Relaxed structures from a DFT study of these cases:
- the reaction Zr(acac)* + F* + Hacac(g) → Zr(acac)2* + HF(g) at a top Zr atom (originally bonded to already come out onto the surface, 6.4 Å from its site, and has 6 F) on fluorinated monoclinic ZrO2(-111), with 18.0 F per nm²
- the reaction Zr(acac)2* + 2 F* → Zr vacancy + ZrF2(acac)2(g) at a top Zr atom (originally bonded to already come out onto the surface, 6.4 Å from its site, and has 6 F) on fluorinated monoclinic ZrO2(-111), with 18.0 F per nm²
- the reaction Zr* + 4 F* → Zr vacancy + ZrF4(g) at a top Zr atom (originally bonded to already come out onto the surface, 6.4 Å from its site, and has 6 F) on fluorinated monoclinic ZrO2(-111), with 18.0 F per nm²
- the reaction Zr* + 4 F* + 2 Hacac(g) → Zr vacancy + ZrF2(acac)2(g) + 2 HF(g) at a top Zr atom (originally bonded to already come out onto the surface, 6.4 Å from its site, and has 6 F) on fluorinated monoclinic ZrO2(-111), with 18.0 F per nm²
- the reaction Zr(acac)* + F* + Sn(acac)2(g) → Zr(acac)2* + SnF(acac)(g) at a top Zr atom (originally bonded to already come out onto the surface, 6.4 Å from its site, and has 6 F) on fluorinated monoclinic ZrO2(-111), with 18.0 F per nm²
- the reaction Zr* + 4 F* + 2 Sn(acac)2(g) → Zr vacancy + ZrF2(acac)2(g) + 2 SnF(acac)(g) at a top Zr atom (originally bonded to already come out onto the surface, 6.4 Å from its site, and has 6 F) on fluorinated monoclinic ZrO2(-111), with 18.0 F per nm²
- a top Zr atom (originally bonded to already come out onto the surface, 6.4 Å from its site, and has 6 F) carrying 1 acac (the surface has 1 F fewer) on fluorinated monoclinic ZrO2(-111), with 18.0 F per nm²
- a top Zr atom (originally bonded to already come out onto the surface, 6.4 Å from its site, and has 6 F) carrying 2 acac (the surface has 2 F fewer) on fluorinated monoclinic ZrO2(-111), with 18.0 F per nm²

They can include metastable forms and reference structures, such as a clean host or a free molecule. Learned potentials proposed many of the starting structures, and made any amorphous part.

A slab (C10F46H14O52Zr36), relaxed in r2SCAN+rVV10 with the first 48 atoms held:
158
Lattice="11.9703 0 0 -4.9808 11.1149 0 0 0 30" pbc="T T F"
F 9.416 1.998 6.005
F 3.769 5.708 6.004
F -1.879 9.416 6
F 6.556 1.361 6.582
F 0.907 5.067 6.582
F 7.224 8.771 6.582
F 2.499 2.951 6.812
F 8.819 6.657 6.812
F 3.168 10.36 6.813
F -0.054 2.424 6.918
F 6.268 6.127 6.92
F 0.618 9.832 6.919
F 1.662 0.015 7.116
F 7.983 3.722 7.116
F 2.332 7.427 7.116
F 10.669 0.321 7.457
F 5.018 4.027 7.457
F -0.633 7.733 7.457
Zr 9.733 2.516 7.792
Zr 4.082 6.221 7.793
Zr -1.568 9.925 7.79
O 4.276 0.652 7.855
O -1.375 4.358 7.854
O 4.945 8.062 7.856
Zr 6.382 0.217 8.083
Zr 0.73 3.923 8.081
Zr 7.05 7.628 8.082
Zr 3.832 2.529 8.253
Zr -1.818 6.235 8.253
Zr 4.502 9.94 8.254
F 8.421 0.907 8.529
F 2.77 4.612 8.528
F -2.88 8.319 8.529
Zr 0.496 0.382 8.725
Zr 6.815 4.087 8.724
Zr 1.165 7.793 8.724
F 1.828 2.098 8.913
F 8.149 5.802 8.914
F 2.499 9.507 8.915
O 5.924 2.207 8.965
O 0.273 5.912 8.964
O 6.593 9.617 8.966
O -0.662 2.122 9.224
O 5.658 5.827 9.225
O 0.008 9.533 9.225
O 8.57 3.279 9.473
O 2.92 6.984 9.473
O -2.73 10.69 9.473
O 3.823 2.971 10.211
O -1.801 6.611 10.206
O 4.525 10.386 10.174
O 6.593 0.246 10.495
O 0.992 3.921 10.528
O 7.358 7.657 10.506
O 0.241 0.272 10.804
O 6.534 4.01 10.843
O 0.89 7.703 10.843
Zr -0.058 5.695 11.127
Zr 6.234 9.415 11.097
Zr 5.497 2.056 11.164
O 4.935 7.87 11.217
Zr -0.335 2.289 11.324
Zr 6.04 6.071 11.332
O 4.208 0.474 11.382
Zr 0.371 9.779 11.375
O 9.649 1.732 11.498
O -1.351 4.105 11.511
Zr 2.966 7.267 11.537
Zr 8.582 3.557 11.563
O 4.09 5.463 11.573
O -1.598 9.166 11.602
Zr -2.713 10.968 11.56
Zr 8.364 0.171 11.668
Zr -2.87 7.558 11.736
Zr 2.784 3.89 11.808
O 8.115 5.629 12.033
O 2.431 9.353 12.017
O 1.732 1.96 12.115
O 7.246 1.97 12.348
O 1.715 5.683 12.361
O -4.006 9.39 12.409
O -1.129 6.645 12.626
O 5.133 10.305 12.603
O 4.454 2.982 12.736
O -0.413 1.379 13.317
O 6.122 6.416 13.405
O 0.525 10.182 13.445
O 8.678 3.719 13.638
O 3.493 7.688 13.565
O 2.491 0.009 13.765
O 8.167 0.104 13.822
O -3.183 7.358 13.875
O 2.277 3.656 13.982
F 0.929 7.564 13.974
Zr 1.34 1.768 14.2
Zr 7.825 5.479 14.191
Zr 2.3 9.3 14.172
F -0.001 5.026 14.27
F 6.342 3.819 14.412
Zr 5.361 11.064 14.394
F 5.444 1.456 14.544
F 6.343 8.912 14.549
Zr 7.716 2.051 14.617
Zr -1.104 6.907 14.579
Zr -3.425 9.308 14.678
Zr 4.29 3.382 14.8
O 3.996 5.371 14.848
O -1.375 8.858 14.846
Zr 1.9 5.688 14.853
Zr 4.936 7.193 15.015
Zr -0.633 10.793 15.208
F -4.658 11.053 15.248
O 9.652 1.598 15.251
F 4.13 9.514 15.357
F 3.112 1.758 15.496
F -2.416 5.621 15.479
F 0.144 2.578 15.664
F 6.685 6.027 15.787
F 2.725 7.373 15.819
F 1.112 9.641 15.801
F 8.298 3.463 16.11
F 0.258 6.577 16.09
F 7.218 1.092 16.222
F -2.479 10.499 16.195
F 8.168 8.316 16.289
F 1.996 4.587 16.42
F 4.981 3.3 16.597
F 5.119 7.609 16.88
F 4.741 0.258 16.98
Zr 10.206 2.647 17.035
O 10.856 0.695 17.489
H 6.322 9.307 17.656
H 7.926 6.771 17.942
O 9.795 4.495 17.959
C 11.851 0.206 18.15
O -0.065 3.051 18.187
H 2.976 2.957 18.329
H 6.195 1.394 18.402
O 8.814 2.064 18.404
C 8.734 4.918 18.533
C 6.8 9.868 18.455
C 0.95 0.975 18.595
C 0.951 2.371 18.564
H -2.402 6.878 18.594
C 8.603 6.39 18.713
H -4.187 9.454 18.666
C 7.775 2.686 18.874
H 1.805 0.468 19.019
C 2.151 3.127 19.028
C 7.71 4.066 18.967
H 1.939 4.192 19.068
C 6.654 1.814 19.303
H 6.168 9.748 19.342
H 6.83 4.512 19.408
H 8.163 6.632 19.681
H 7.036 0.976 19.888
H 5.901 2.364 19.863
H 2.476 2.76 20.003

A slab (C10F46H14O52Zr36), relaxed in r2SCAN+rVV10 with the first 48 atoms held:
158
Lattice="11.9703 0 0 -4.9808 11.1149 0 0 0 30" pbc="T T F"
F 9.416 1.998 6.005
F 3.769 5.708 6.004
F -1.879 9.416 6
F 6.556 1.361 6.582
F 0.907 5.067 6.582
F 7.224 8.771 6.582
F 2.499 2.951 6.812
F 8.819 6.657 6.812
F 3.168 10.36 6.813
F -0.054 2.424 6.918
F 6.268 6.127 6.92
F 0.618 9.832 6.919
F 1.662 0.015 7.116
F 7.983 3.722 7.116
F 2.332 7.427 7.116
F 10.669 0.321 7.457
F 5.018 4.027 7.457
F -0.633 7.733 7.457
Zr 9.733 2.516 7.792
Zr 4.082 6.221 7.793
Zr -1.568 9.925 7.79
O 4.276 0.652 7.855
O -1.375 4.358 7.854
O 4.945 8.062 7.856
Zr 6.382 0.217 8.083
Zr 0.73 3.923 8.081
Zr 7.05 7.628 8.082
Zr 3.832 2.529 8.253
Zr -1.818 6.235 8.253
Zr 4.502 9.94 8.254
F 8.421 0.907 8.529
F 2.77 4.612 8.528
F -2.88 8.319 8.529
Zr 0.496 0.382 8.725
Zr 6.815 4.087 8.724
Zr 1.165 7.793 8.724
F 1.828 2.098 8.913
F 8.149 5.802 8.914
F 2.499 9.507 8.915
O 5.924 2.207 8.965
O 0.273 5.912 8.964
O 6.593 9.617 8.966
O -0.662 2.122 9.224
O 5.658 5.827 9.225
O 0.008 9.533 9.225
O 8.57 3.279 9.473
O 2.92 6.984 9.473
O -2.73 10.69 9.473
O 3.829 2.985 10.201
O -1.806 6.616 10.209
O 4.524 10.385 10.176
O 6.596 0.245 10.491
O 0.992 3.923 10.518
O 7.364 7.65 10.518
O 0.24 0.269 10.806
O 6.532 4.013 10.846
O 0.895 7.713 10.841
Zr -0.062 5.7 11.123
Zr 6.234 9.411 11.098
Zr 5.502 2.05 11.155
O 4.937 7.867 11.208
Zr -0.339 2.294 11.317
O 4.208 0.463 11.357
Zr 6.052 6.068 11.358
Zr 0.373 9.779 11.372
O 9.657 1.733 11.49
O -1.345 4.109 11.496
Zr 2.97 7.274 11.537
Zr -2.707 10.949 11.543
Zr 8.58 3.563 11.567
O 4.099 5.462 11.605
O -1.595 9.155 11.611
Zr 8.367 0.185 11.671
Zr 2.776 3.898 11.783
Zr -2.881 7.543 11.763
O 2.433 9.37 12.025
O 1.732 1.955 12.092
O 8.122 5.613 12.071
O 7.249 1.974 12.336
O 1.712 5.693 12.344
O -4.004 9.386 12.418
O -1.128 6.645 12.63
O 5.14 10.318 12.602
O 4.396 2.915 12.709
O -0.416 1.42 13.339
O 6.162 6.472 13.415
O 0.537 10.208 13.45
O 3.515 7.723 13.548
O 8.759 3.682 13.631
O 2.505 0.008 13.75
O 8.206 0.154 13.847
O -3.177 7.362 13.919
O 2.277 3.671 13.974
F 0.935 7.585 13.962
F 6.285 3.881 14.104
Zr 1.39 1.757 14.151
Zr 2.315 9.315 14.175
F 0.005 5.04 14.288
Zr 7.839 5.424 14.272
Zr 5.363 11.088 14.384
F 5.524 1.491 14.553
Zr 7.736 2.119 14.648
Zr -1.098 6.925 14.576
F 6.344 8.977 14.563
Zr 4.315 3.418 14.735
Zr -3.415 9.32 14.694
O 3.987 5.401 14.826
Zr 1.898 5.696 14.874
O -1.364 8.879 14.875
Zr 4.95 7.219 14.99
Zr -0.606 10.822 15.199
F -4.647 11.099 15.257
O 9.713 1.624 15.396
F 4.134 9.54 15.359
F 3.17 1.773 15.45
F -2.397 5.654 15.51
F 0.285 2.573 15.708
F 6.653 6.073 15.795
F 2.701 7.42 15.785
F 1.138 9.692 15.808
F 7.906 3.776 15.903
F 0.266 6.612 16.096
F -2.457 10.552 16.186
F 7.286 1.206 16.287
F 8.124 8.41 16.345
F 5.089 3.349 16.497
F 2.01 4.621 16.452
F 5.056 7.605 16.871
F 4.771 0.312 16.968
Zr 10.628 2.357 17.13
O 10.944 0.388 17.706
O -1.569 4.331 17.69
H -2.9 7.026 17.814
H 6.342 8.873 17.909
H -1.182 6.715 18.173
H 3.384 1.822 18.278
H 6.307 2.105 18.271
O 8.967 2.242 18.317
O 0.384 2.536 18.298
C 9.515 5.015 18.324
C 6.85 10.875 18.421
C -2.205 6.478 18.459
C 1.303 1.721 18.66
C 1.052 0.354 18.811
C 8.089 3.079 18.763
H 2.65 3.364 18.791
C 8.355 4.442 18.843
C 6.513 9.482 18.795
C 2.651 2.288 18.945
C 6.791 2.494 19.173
H 7.614 5.093 19.283
H 5.567 9.49 19.343
H -3.163 10.848 19.252
H 7.292 9.031 19.406
H -2.396 6.805 19.482
H 6.141 3.227 19.645
H 6.96 1.64 19.832
H 2.957 2.048 19.966

A slab (C10F46H14O52Zr36), relaxed in r2SCAN+rVV10 with the first 48 atoms held:
158
Lattice="11.9703 0 0 -4.9808 11.1149 0 0 0 30" pbc="T T F"
F 9.416 1.998 6.005
F 3.769 5.708 6.004
F -1.879 9.416 6
F 6.556 1.361 6.582
F 0.907 5.067 6.582
F 7.224 8.771 6.582
F 2.499 2.951 6.812
F 8.819 6.657 6.812
F 3.168 10.36 6.813
F -0.054 2.424 6.918
F 6.268 6.127 6.92
F 0.618 9.832 6.919
F 1.662 0.015 7.116
F 7.983 3.722 7.116
F 2.332 7.427 7.116
F 10.669 0.321 7.457
F 5.018 4.027 7.457
F -0.633 7.733 7.457
Zr 9.733 2.516 7.792
Zr 4.082 6.221 7.793
Zr -1.568 9.925 7.79
O 4.276 0.652 7.855
O -1.375 4.358 7.854
O 4.945 8.062 7.856
Zr 6.382 0.217 8.083
Zr 0.73 3.923 8.081
Zr 7.05 7.628 8.082
Zr 3.832 2.529 8.253
Zr -1.818 6.235 8.253
Zr 4.502 9.94 8.254
F 8.421 0.907 8.529
F 2.77 4.612 8.528
F -2.88 8.319 8.529
Zr 0.496 0.382 8.725
Zr 6.815 4.087 8.724
Zr 1.165 7.793 8.724
F 1.828 2.098 8.913
F 8.149 5.802 8.914
F 2.499 9.507 8.915
O 5.924 2.207 8.965
O 0.273 5.912 8.964
O 6.593 9.617 8.966
O -0.662 2.122 9.224
O 5.658 5.827 9.225
O 0.008 9.533 9.225
O 8.57 3.279 9.473
O 2.92 6.984 9.473
O -2.73 10.69 9.473
O 3.86 2.997 10.214
O -1.78 6.712 10.195
O 4.54 10.403 10.197
O 6.683 0.262 10.539
O 7.324 7.651 10.534
O 1.027 3.953 10.554
O 0.226 0.314 10.838
O 6.564 3.995 10.789
O 0.906 7.699 10.796
O 4.225 0.441 11.143
Zr 5.543 2.009 11.153
O -1.417 4.171 11.243
Zr -0.09 5.742 11.152
O 4.882 7.859 11.24
Zr 6.21 9.422 11.157
Zr -0.28 2.388 11.339
Zr 6.017 6.057 11.392
Zr 0.371 9.769 11.356
Zr 8.601 3.581 11.506
Zr 2.944 7.267 11.53
Zr -2.693 10.987 11.5
O 9.738 1.77 11.616
O -1.569 9.163 11.635
Zr 8.456 0.171 11.733
O 4.076 5.44 11.651
Zr -2.872 7.586 11.736
Zr 2.796 3.851 11.787
O 8.126 5.652 12.031
O 2.465 9.346 12.012
O 1.765 1.914 12.084
O 7.336 2.018 12.422
O 1.672 5.703 12.41
O -3.977 9.412 12.366
O 4.433 2.702 12.727
O -1.241 6.498 12.69
O 5.146 10.274 12.701
F 6.195 4.433 13.183
F 0.458 8.2 13.219
O 0.569 10.6 13.339
O -0.102 2.942 13.404
O 6.219 6.854 13.39
O 2.671 0.081 13.603
O 8.878 3.779 13.707
O 3.19 7.528 13.711
O 8.113 0.044 13.883
O -3.136 7.519 13.94
F 0.132 0.237 14.001
O 2.535 3.761 13.967
Zr 7.754 5.643 14.096
Zr 2.098 9.297 14.087
Zr 1.576 1.859 14.195
O 9.955 1.714 14.604
Zr 7.938 2.08 14.555
Zr 4.712 3.529 14.647
F 0.076 5.286 14.572
Zr -1.055 7.237 14.602
Zr -3.504 9.555 14.593
O 4.318 5.44 14.731
Zr 2.26 5.767 14.689
F 6.339 9.045 14.68
Zr 5.122 10.865 14.714
F 5.88 1.587 14.906
O -1.442 9.188 14.907
Zr -1.236 3.586 15.036
Zr -0.623 11.031 14.984
F 3.448 1.861 15.215
F -2.332 5.542 15.16
Zr 5.029 7.326 15.187
F 6.808 3.804 15.268
F 1.04 7.461 15.287
F 3.888 9.264 15.367
F 1.138 9.971 15.742
F 1.797 0.156 15.798
F 0.393 2.405 15.783
F 6.801 6.256 15.795
F 3.226 6.984 16.196
O 8.186 0.692 16.272
O 8.891 3.218 16.281
F 1.926 4.797 16.324
F -3.688 8.717 16.306
F 5.943 10.927 16.465
F 4.664 3.464 16.58
O -1.081 7.013 16.661
F 4.382 0.131 16.9
O -0.8 4.322 16.917
F 5.442 7.944 16.95
C 8.156 0.815 17.546
C 8.475 3.239 17.518
H 9.083 5.272 17.778
H 7.358 4.953 17.912
C -0.613 7.045 17.85
H -0.047 9.086 17.941
C -0.162 4.607 17.986
H 2.339 10.045 17.991
H 4.09 10.113 18.083
C 8.126 2.071 18.172
H 1.428 3.255 18.176
C 8.353 4.567 18.169
C 3.175 10.665 18.323
C -0.116 5.91 18.494
C -0.637 8.374 18.523
H -1.661 8.759 18.499
H -0.122 2.586 18.664
C 0.498 3.482 18.707
H 7.886 2.121 19.224
H 8.416 4.5 19.253
H 3.118 10.838 19.394
H 0.345 6.048 19.462
H -0.273 8.333 19.547
H 0.738 3.739 19.736

A slab (C10F46H14O52Zr36), relaxed in r2SCAN+rVV10 with the first 48 atoms held:
158
Lattice="11.9703 0 0 -4.9808 11.1149 0 0 0 30" pbc="T T F"
F 9.416 1.998 6.005
F 3.769 5.708 6.004
F -1.879 9.416 6
F 6.556 1.361 6.582
F 0.907 5.067 6.582
F 7.224 8.771 6.582
F 2.499 2.951 6.812
F 8.819 6.657 6.812
F 3.168 10.36 6.813
F -0.054 2.424 6.918
F 6.268 6.127 6.92
F 0.618 9.832 6.919
F 1.662 0.015 7.116
F 7.983 3.722 7.116
F 2.332 7.427 7.116
F 10.669 0.321 7.457
F 5.018 4.027 7.457
F -0.633 7.733 7.457
Zr 9.733 2.516 7.792
Zr 4.082 6.221 7.793
Zr -1.568 9.925 7.79
O 4.276 0.652 7.855
O -1.375 4.358 7.854
O 4.945 8.062 7.856
Zr 6.382 0.217 8.083
Zr 0.73 3.923 8.081
Zr 7.05 7.628 8.082
Zr 3.832 2.529 8.253
Zr -1.818 6.235 8.253
Zr 4.502 9.94 8.254
F 8.421 0.907 8.529
F 2.77 4.612 8.528
F -2.88 8.319 8.529
Zr 0.496 0.382 8.725
Zr 6.815 4.087 8.724
Zr 1.165 7.793 8.724
F 1.828 2.098 8.913
F 8.149 5.802 8.914
F 2.499 9.507 8.915
O 5.924 2.207 8.965
O 0.273 5.912 8.964
O 6.593 9.617 8.966
O -0.662 2.122 9.224
O 5.658 5.827 9.225
O 0.008 9.533 9.225
O 8.57 3.279 9.473
O 2.92 6.984 9.473
O -2.73 10.69 9.473
O 3.858 2.954 10.196
O -1.801 6.678 10.187
O 4.511 10.355 10.231
O 0.99 3.946 10.5
O 7.325 7.666 10.549
O 6.682 0.234 10.572
O 0.226 0.301 10.849
O 6.55 3.978 10.84
O 0.896 7.711 10.839
Zr -0.113 5.731 11.129
Zr 5.555 2.017 11.15
Zr 6.206 9.46 11.201
O 4.252 0.468 11.302
Zr -0.295 2.375 11.34
O -1.418 4.159 11.304
Zr 6.047 6.068 11.302
O 4.927 7.865 11.36
Zr 0.411 9.783 11.36
Zr 8.619 3.519 11.526
O 4.066 5.44 11.509
Zr 2.951 7.244 11.522
Zr -2.685 10.955 11.531
O 9.717 1.727 11.558
O -1.562 9.158 11.561
Zr 2.798 3.889 11.721
Zr -2.852 7.597 11.743
Zr 8.474 0.118 11.848
O 1.777 1.94 12.007
O 8.115 5.586 12.005
O 2.467 9.275 12.108
O 1.643 5.653 12.336
O 7.327 1.948 12.425
O -3.953 9.413 12.397
O 4.507 2.955 12.695
O -1.2 6.593 12.671
O 5.164 10.341 12.772
O -0.243 2.72 13.433
O 6.037 6.191 13.368
O 0.467 10.138 13.407
O 2.634 0.138 13.642
O 3.256 7.288 13.623
O 8.903 3.729 13.723
O 2.433 3.758 13.894
O -3.276 7.38 13.852
F 0.73 7.527 13.973
O 3.04 11.053 14.03
F 0.167 0.207 14.144
Zr 1.516 1.882 14.07
Zr 7.842 5.497 14.083
Zr 2.135 9.163 14.22
F 6.481 3.772 14.257
F 6.376 8.594 14.319
F 5.545 1.419 14.507
F -0.079 5.118 14.535
Zr 7.735 1.984 14.596
Zr 2.006 5.773 14.621
O 9.729 1.606 14.691
Zr 4.436 3.413 14.714
Zr -1.259 7.109 14.672
O -1.559 9.052 14.736
Zr -3.643 9.403 14.74
Zr 5.196 10.797 14.912
Zr 4.983 7.076 14.988
F 4.112 9.021 15.041
O 4.029 5.323 15.079
Zr -0.746 10.875 15.084
Zr -1.32 3.361 15.3
F 3.232 1.875 15.413
F -2.404 5.522 15.374
F 6.759 6.035 15.73
F 0.659 2.639 15.759
F 2.359 7.493 15.809
F 0.969 9.717 15.789
F -2.81 10.817 16.002
F 6.758 10.103 16.102
O 8.369 3.445 16.171
F -3.45 8.137 16.226
F 1.799 4.948 16.345
F -0.295 7.102 16.342
O 7.183 1.097 16.387
F 5.287 3.243 16.448
F 4.294 10.75 16.623
F 4.477 0.223 16.929
O 10.657 1.894 16.918
F 5.044 7.458 16.857
O -0.893 4.466 16.998
C 8.108 3.536 17.466
C 7.328 1.227 17.644
H 8.981 5.496 17.637
H 7.256 5.391 17.938
H 2.352 10.264 18.032
C -0.81 1.881 18.097
C 8.212 4.88 18.093
C 7.719 2.45 18.211
C -0.413 4.283 18.175
H 0.88 5.93 18.342
H -4.915 11.087 18.281
C 6.989 0.067 18.505
H 5.9 0.005 18.575
H 5.344 11.107 18.612
C 11.247 0.553 18.767
C -0.344 3.023 18.75
C 0.039 5.505 18.893
H -0.75 6.259 18.868
H 8.378 4.791 19.166
H 7.637 2.566 19.282
H 7.416 0.176 19.5
H 0.064 2.922 19.745
H 11.477 0.653 19.825
H 0.329 5.288 19.918

A slab (C10F46H14O52Zr36), relaxed in r2SCAN+rVV10 with the first 48 atoms held:
158
Lattice="11.9703 0 0 -4.9808 11.1149 0 0 0 30" pbc="T T F"
F 9.416 1.998 6.005
F 3.769 5.708 6.004
F -1.879 9.416 6
F 6.556 1.361 6.582
F 0.907 5.067 6.582
F 7.224 8.771 6.582
F 2.499 2.951 6.812
F 8.819 6.657 6.812
F 3.168 10.36 6.813
F -0.054 2.424 6.918
F 6.268 6.127 6.92
F 0.618 9.832 6.919
F 1.662 0.015 7.116
F 7.983 3.722 7.116
F 2.332 7.427 7.116
F 10.669 0.321 7.457
F 5.018 4.027 7.457
F -0.633 7.733 7.457
Zr 9.733 2.516 7.792
Zr 4.082 6.221 7.793
Zr -1.568 9.925 7.79
O 4.276 0.652 7.855
O -1.375 4.358 7.854
O 4.945 8.062 7.856
Zr 6.382 0.217 8.083
Zr 0.73 3.923 8.081
Zr 7.05 7.628 8.082
Zr 3.832 2.529 8.253
Zr -1.818 6.235 8.253
Zr 4.502 9.94 8.254
F 8.421 0.907 8.529
F 2.77 4.612 8.528
F -2.88 8.319 8.529
Zr 0.496 0.382 8.725
Zr 6.815 4.087 8.724
Zr 1.165 7.793 8.724
F 1.828 2.098 8.913
F 8.149 5.802 8.914
F 2.499 9.507 8.915
O 5.924 2.207 8.965
O 0.273 5.912 8.964
O 6.593 9.617 8.966
O -0.662 2.122 9.224
O 5.658 5.827 9.225
O 0.008 9.533 9.225
O 8.57 3.279 9.473
O 2.92 6.984 9.473
O -2.73 10.69 9.473
O 3.834 2.946 10.2
O -1.818 6.642 10.208
O 4.53 10.386 10.205
O 6.667 0.235 10.539
O 0.989 3.936 10.517
O 7.343 7.636 10.573
O 0.224 0.297 10.831
O 6.556 4.004 10.818
O 0.896 7.708 10.842
Zr 5.537 2.025 11.125
Zr -0.109 5.745 11.163
Zr 6.23 9.432 11.17
O 4.249 0.468 11.318
Zr -0.262 2.353 11.286
Zr 6.032 6.074 11.346
O 4.914 7.873 11.276
Zr 0.392 9.775 11.341
O -1.394 4.144 11.381
Zr 8.621 3.542 11.48
Zr 2.962 7.235 11.528
O 9.737 1.74 11.601
O 4.068 5.44 11.551
O -1.576 9.161 11.561
Zr -2.696 10.979 11.557
Zr 8.466 0.133 11.774
Zr 2.775 3.862 11.79
Zr -2.838 7.582 11.808
O 1.728 1.921 12.089
O 8.095 5.553 12.108
O 2.473 9.303 12.058
O 7.336 1.992 12.332
O 1.663 5.662 12.356
O -3.96 9.408 12.388
O 4.54 3.001 12.658
O -1.161 6.627 12.694
O 5.179 10.319 12.713
F -0.301 2.555 13.404
O 6.03 6.433 13.408
O 0.471 10.072 13.397
O 3.289 7.423 13.641
O 2.709 0.078 13.682
F 8.844 3.658 13.688
O 8.076 0.01 13.943
O 2.436 3.71 13.924
O -3.262 7.416 13.929
Zr 7.682 5.529 14.181
F 0.799 7.527 14.228
Zr 2.184 9.182 14.157
Zr 1.438 1.76 14.324
O 0.232 0.088 14.427
O 5.585 1.391 14.525
Zr 7.484 1.984 14.515
O 6.548 3.835 14.525
F 0.006 5.204 14.566
Zr 4.534 3.35 14.662
Zr 2.029 5.685 14.696
F 6.278 8.821 14.652
Zr -3.511 9.454 14.688
Zr -1.263 6.948 14.774
O -1.456 8.954 14.846
Zr 5.268 10.891 14.755
O 4.121 5.31 15.049
Zr -0.644 10.882 15.043
F 9.572 1.681 15.073
Zr 4.876 7.176 15.168
F 3.985 9.255 15.318
F 3.265 1.852 15.435
F 9.351 5.493 15.464
F 6.713 6.257 15.826
F 1.137 9.823 15.806
F 0.661 2.355 15.949
F 2.638 7.309 15.923
F -2.566 10.788 16.091
F 1.842 4.847 16.402
F -3.79 8.537 16.359
F 7.299 1.754 16.529
F -0.472 6.95 16.537
F 5.597 10.693 16.632
F 5.081 3.141 16.699
F 4.83 0.5 16.947
F 4.97 7.521 17.053
H 9.246 4.69 17.945
Zr 5.823 1.878 18.23
H 2.802 8.42 18.188
H 8.461 6.253 18.315
H 3.927 9.802 18.26
H 2.997 5.24 18.434
C 8.59 5.22 18.635
O 7.328 3.224 18.748
C 7.283 4.514 18.75
O 7.159 0.365 18.78
H 6.12 6.302 18.799
C 3.097 9.303 18.756
C 6.092 5.225 18.879
C 1.942 10.226 18.924
C 4.871 4.608 19.148
H -2.415 10.183 19.076
C 0.672 9.729 19.241
O 4.741 3.329 19.254
C 3.626 5.402 19.318
H 0.538 8.658 19.294
H 3.835 6.465 19.406
O 4.651 0.732 19.509
C -0.402 10.557 19.546
H 9.083 5.212 19.613
H 3.433 8.961 19.741
C -1.733 10.001 19.914
H -1.694 8.933 20.11
H 3.066 5.036 20.179
H -2.135 10.537 20.774
